Relaxed surfaces of LiAg2Mg2 (I4/mmm)

Miller indices refer to the conventional cell with roughly a = 3.2 Å, c = 17.0 Å. A slab's termination, or an adsorbate's site, needn't be the most stable one. Unless it was free, the lattice is the bulk crystal's, which may come from another functional.

A (001) slab (4 Ag, 2 Li and 4 Mg atoms), relaxed in r2SCAN:
10
Lattice="3.2502 0 0 0 3.2502 0 0 0 29.1767" pbc="T T F"
Mg 0 0 7.242
Ag 1.625 1.625 8.822
Li 0 0 10.352
Ag 1.625 1.625 11.809
Mg 0 0 13.476
Mg 1.625 1.625 15.701
Ag 0 0 17.368
Li 1.625 1.625 18.825
Ag 0 0 20.355
Mg 1.625 1.625 21.935

A (105) slab (12 Ag, 6 Li and 12 Mg atoms), relaxed in r2SCAN:
30
Lattice="3.2502 0 0 -1.6251 11.7504 0 0 0 26.4861" pbc="T T F"
Mg 0 2.317 7.067
Li 1.625 9.584 7.212
Ag 1.625 0.126 7.528
Mg 1.625 4.987 7.464
Ag 0 7.275 7.668
Ag 0 9.526 9.475
Mg 0 0.076 9.723
Li 1.625 7.292 9.727
Mg 1.625 2.739 9.842
Ag 0 5.048 9.842
Ag 0 7.232 11.87
Mg 1.625 9.542 11.864
Li 1.625 5.007 12.041
Ag 0 2.807 12.206
Mg 1.625 0.503 12.333
Mg 1.625 7.264 14.153
Ag 0 4.961 14.28
Li 1.625 2.76 14.445
Ag 0 0.536 14.616
Mg 0 9.975 14.622
Ag 0 2.719 16.644
Mg 1.625 5.028 16.644
Li 1.625 0.475 16.759
Mg 0 7.692 16.763
Ag 1.625 9.992 17.011
Ag 0 0.493 18.818
Mg 1.625 2.781 19.022
Ag 1.625 7.642 18.958
Li 0 9.934 19.274
Mg 0 5.45 19.42

A (110) slab (12 Ag, 6 Li and 12 Mg atoms), relaxed in r2SCAN:
30
Lattice="4.5965 0 0 -2.2983 8.488 0 0 0 25.8914" pbc="T T F"
Li 0 0 6.993
Mg 0 3.163 7.219
Mg 2.298 5.325 7.219
Ag 2.298 1.49 7.407
Ag 0 6.998 7.407
Ag 0 1.487 9.458
Ag 2.298 7.001 9.458
Li 2.298 0 9.572
Mg 2.298 3.177 9.568
Mg 0 5.311 9.568
Li 0 0 11.773
Ag 2.298 1.481 11.817
Mg 0 3.126 11.8
Mg 2.298 5.362 11.8
Ag 0 7.007 11.817
Li 2.298 0 14.119
Ag 0 1.481 14.075
Mg 2.298 3.126 14.091
Mg 0 5.362 14.091
Ag 2.298 7.007 14.075
Li 0 0 16.319
Mg 0 3.177 16.324
Mg 2.298 5.311 16.324
Ag 2.298 1.487 16.433
Ag 0 7.001 16.433
Ag 0 1.49 18.484
Ag 2.298 6.998 18.484
Mg 2.298 3.163 18.672
Mg 0 5.325 18.672
Li 2.298 0 18.898

A (103) slab (24 Ag, 12 Li and 24 Mg atoms), relaxed in r2SCAN:
60
Lattice="3.2502 0 0 0 19.5771 0 0 0 31.3104" pbc="T T F"
Li 0 19.493 7.258
Ag 0 7.792 8.106
Ag 1.625 17.458 8.121
Mg 1.625 5.516 8.435
Mg 0 15.178 8.387
Mg 1.625 12.479 8.64
Mg 0 2.797 8.662
Ag 1.625 0.602 9.313
Ag 0 10.325 9.367
Li 1.625 8.213 10.137
Li 0 18.046 10.095
Ag 0 6.076 10.731
Ag 1.625 15.86 10.682
Mg 1.625 3.828 11.239
Mg 0 13.597 11.207
Mg 0 1.145 11.576
Mg 1.625 10.906 11.584
Ag 0 8.675 12.239
Ag 1.625 18.486 12.196
Li 1.625 6.549 12.848
Li 0 16.355 12.814
Ag 0 4.431 13.52
Ag 1.625 14.236 13.46
Mg 1.625 2.201 14.096
Mg 0 12.002 14.083
Mg 1.625 9.291 14.43
Mg 0 19.078 14.413
Ag 0 7.039 14.988
Ag 1.625 16.828 14.978
Li 0 14.713 15.629
Li 1.625 4.939 15.681
Ag 0 2.824 16.333
Ag 1.625 12.613 16.322
Mg 1.625 0.575 16.897
Mg 0 10.362 16.881
Mg 1.625 7.651 17.227
Mg 0 17.451 17.214
Ag 1.625 15.221 17.791
Ag 0 5.416 17.85
Li 1.625 3.297 18.496
Li 0 13.103 18.462
Ag 0 1.167 19.114
Ag 1.625 10.977 19.071
Mg 0 8.746 19.726
Mg 1.625 18.508 19.734
Mg 1.625 6.055 20.103
Mg 0 15.824 20.072
Ag 0 3.793 20.628
Ag 1.625 13.576 20.579
Li 1.625 1.606 21.216
Li 0 11.439 21.173
Ag 1.625 9.328 21.944
Ag 0 19.05 21.998
Mg 1.625 16.856 22.648
Mg 0 7.174 22.671
Mg 1.625 4.474 22.923
Mg 0 14.136 22.875
Ag 0 2.195 23.19
Ag 1.625 11.861 23.205
Li 1.625 0.159 24.052

A (107) slab (12 Ag, 6 Li and 12 Mg atoms), relaxed in r2SCAN:
30
Lattice="3.2502 0 0 -1.6251 14.1935 0 0 0 25.2714" pbc="T T F"
Mg 0.003 8.318 7.32
Li 0.002 12.861 7.593
Ag 1.628 10.524 7.705
Mg 1.626 3.102 8.21
Ag 0.001 0.865 8.298
Mg 0.002 5.653 9.072
Ag 1.627 7.903 9.563
Li 0.002 10.173 9.804
Ag 1.627 12.438 9.794
Mg 1.626 0.457 10.466
Mg 0.001 3.078 10.996
Ag 1.626 5.365 11.418
Li 0.001 7.554 11.698
Ag 1.625 9.728 11.959
Mg 0 12.044 12.131
Mg 0 0.445 13.141
Ag 1.625 2.761 13.312
Li -0.001 4.935 13.574
Ag 1.624 7.124 13.854
Mg -0.001 9.411 14.276
Mg 1.624 12.032 14.805
Ag 1.624 0.05 15.477
Li -0.002 2.316 15.467
Ag 1.623 4.586 15.708
Mg -0.002 6.836 16.2
Ag -0.001 11.624 16.973
Mg 1.624 9.387 17.061
Ag 1.622 1.965 17.567
Li 1.623 13.822 17.678
Mg -0.003 4.171 17.952
